Relaxed point defects in CeTaC2 (Pnma)

Each is one defect in a periodic cell, named by the atoms that it adds and removes. Nearby atoms may have rearranged, and its site needn't be the most stable one. Unless it was free, the lattice is the bulk crystal's, which may come from another functional.

One interstitial He atom (C16Ce8HeTa8), relaxed in PBEsol with the lattice free:
33
Lattice="5.867 0 11.1857 -0.0162 3.4504 -11.1772 0.0325 0 22.3543" pbc="T T T"
Ta 0.488 2.682 -6.808
C 1.647 2.608 -0.178
Ta 3.44 2.599 1.172
Ce 0.489 0.886 1.53
C 4.906 2.628 2.748
C 1.993 2.583 2.799
Ce 3.434 0.886 4.017
Ta 0.504 2.54 4.369
C 1.367 0.886 5.448
C 4.596 2.623 5.791
Ce 2.491 2.553 7.205
C 0.996 0.886 8.425
C 3.924 0.886 8.36
Ce 5.415 2.61 9.618
Ta 2.463 0.886 9.999
C 1.663 2.614 11
C 4.24 0.886 11.346
Ta 3.457 2.623 12.349
Ce 0.505 0.886 12.742
C 4.922 2.593 13.925
C 2.009 2.638 13.976
Ce 3.419 0.886 15.105
C 1.121 0.886 16.376
C 4.612 2.599 16.968
He 3 0.886 17.28
Ta 5.433 0.886 17.984
Ce 2.508 2.668 18.382
C 1.024 0.886 19.545
C 3.94 0.886 19.544
Ce 5.431 2.612 20.795
Ta 2.479 0.886 21.152
C 4.277 0.886 22.51
Ta 5.425 0.886 29.117
